Relaxed crystal structures

Co3Al2Si3O12 (Ia-3d), relaxed in r2SCAN+U:
{"group": "Ia-3d", "cell": {"a": 11.456}, "sites": [["Co", "24c", 0.125, 0, 0.25], ["Al", "16a", 0, 0, 0], ["Si", "24d", 0.375, 0, 0.25], ["O", "96h", 0.0339, 0.0514, 0.6528]]}

Co3Sc2Si3O12 (Ia-3d), relaxed in r2SCAN+U:
{"group": "Ia-3d", "cell": {"a": 11.843}, "sites": [["Co", "24c", 0.125, 0, 0.25], ["Sc", "16a", 0, 0, 0], ["Si", "24d", 0.375, 0, 0.25], ["O", "96h", 0.0358, 0.0571, 0.661]]}

CaLa2Co2Si3O12 (I41/acd), relaxed in r2SCAN+U:
{"group": "I4_1/acd", "origin": 2, "cell": {"a": 12.452, "c": 12.252}, "sites": [["Ca", "8b", 0, 0.25, 0.125], ["La", "16e", 0.121, 0, 0.25], ["Co", "16c", 0, 0, 0], ["Si", "8a", 0, 0.25, 0.375], ["Si", "16e", 0.3736, 0, 0.25], ["O", "32g", 0.0441, 0.05, 0.6583], ["O", "32g", 0.6599, 0.0405, 0.051], ["O", "32g", 0.0498, 0.6595, 0.0399]]}

YCo2Al3Si2O12 (I41/acd), relaxed in r2SCAN+U:
{"group": "I4_1/acd", "origin": 2, "cell": {"a": 11.529, "c": 11.97}, "sites": [["Y", "8b", 0, 0.25, 0.125], ["Co", "16e", 0.1281, 0, 0.25], ["Al", "16c", 0, 0, 0], ["Al", "8a", 0, 0.25, 0.375], ["Si", "16e", 0.3761, 0, 0.25], ["O", "32g", 0.0339, 0.0482, 0.6543], ["O", "32g", 0.6528, 0.0366, 0.049], ["O", "32g", 0.054, 0.6474, 0.029]]}

SrY2Co2Si3O12 (I41/acd), relaxed in r2SCAN+U:
{"group": "I4_1/acd", "origin": 2, "cell": {"a": 12.119, "c": 12.371}, "sites": [["Sr", "8b", 0, 0.25, 0.125], ["Y", "16e", 0.1204, 0, 0.25], ["Co", "16c", 0, 0, 0], ["Si", "8a", 0, 0.25, 0.375], ["Si", "16e", 0.3718, 0, 0.25], ["O", "32g", 0.0411, 0.0462, 0.6592], ["O", "32g", 0.6602, 0.0333, 0.0519], ["O", "32g", 0.0615, 0.6608, 0.0444]]}

Si3O5 (P1), relaxed in r2SCAN+U:
{"group": "P1", "cell": {"a": 4.964, "b": 4.562, "c": 5.273, "alpha": 97.78, "beta": 85.46, "gamma": 117.9}, "sites": [["Si", "1a", 0.474, 0.037, 0.023], ["Si", "1a", -0.0133, 0.4983, 0.6671], ["Si", "1a", 0.5154, 0.4889, 0.3143], ["O", "1a", 0.7323, 0.1806, 0.7988], ["O", "1a", 0.8311, 0.6022, 0.4618], ["O", "1a", 0.1478, 0.8092, 0.8854], ["O", "1a", 0.239, 0.4004, 0.5249], ["O", "1a", 0.5571, 0.8024, 0.1737]]}

SrNd2Co2Si3O12 (I41/acd), relaxed in r2SCAN+U:
{"group": "I4_1/acd", "origin": 2, "cell": {"a": 12.358, "c": 12.423}, "sites": [["Sr", "8b", 0, 0.25, 0.125], ["Nd", "16e", 0.1208, 0, 0.25], ["Co", "16c", 0, 0, 0], ["Si", "8a", 0, 0.25, 0.375], ["Si", "16e", 0.3722, 0, 0.25], ["O", "32g", 0.0439, 0.0467, 0.6585], ["O", "32g", 0.6597, 0.0375, 0.0511], ["O", "32g", 0.055, 0.6593, 0.044]]}
